Relaxed point defects in CaPt2Al (Cmcm)

Each is one defect in a periodic cell, named by the atoms that it adds and removes. Nearby atoms may have rearranged, and its site needn't be the most stable one. Unless it was free, the lattice is the bulk crystal's, which may come from another functional.

One interstitial He atom (Al4Ca4HePt8), relaxed in r2SCAN with the lattice free:
17
Lattice="-1.8131 -5.7227 0.0692 -7.3269 0.0312 -0.2334 10.7804 0.1193 -7.0663" pbc="T T T"
Pt 9.167 -1.426 -7.015
Pt 4.947 -1.122 -6.759
Al 7.006 -2.427 -6.272
Ca 5.189 -5.194 -5.368
Al 3.385 -2.588 -5.433
Ca 1.22 -5.082 -5.088
Pt 1.117 -2.043 -4.578
Pt -1.767 -2.557 -4.344
He -3.164 -5.633 -3.605
Pt 3.037 -3.187 -2.903
Pt 0.204 -3.747 -2.713
Ca 0.203 -0.72 -2.141
Ca -3.792 -0.548 -1.944
Al -2.048 -3.164 -1.835
Al -5.661 -3.338 -0.993
Pt -3.576 -4.64 -0.492
Pt -7.816 -4.325 -0.254
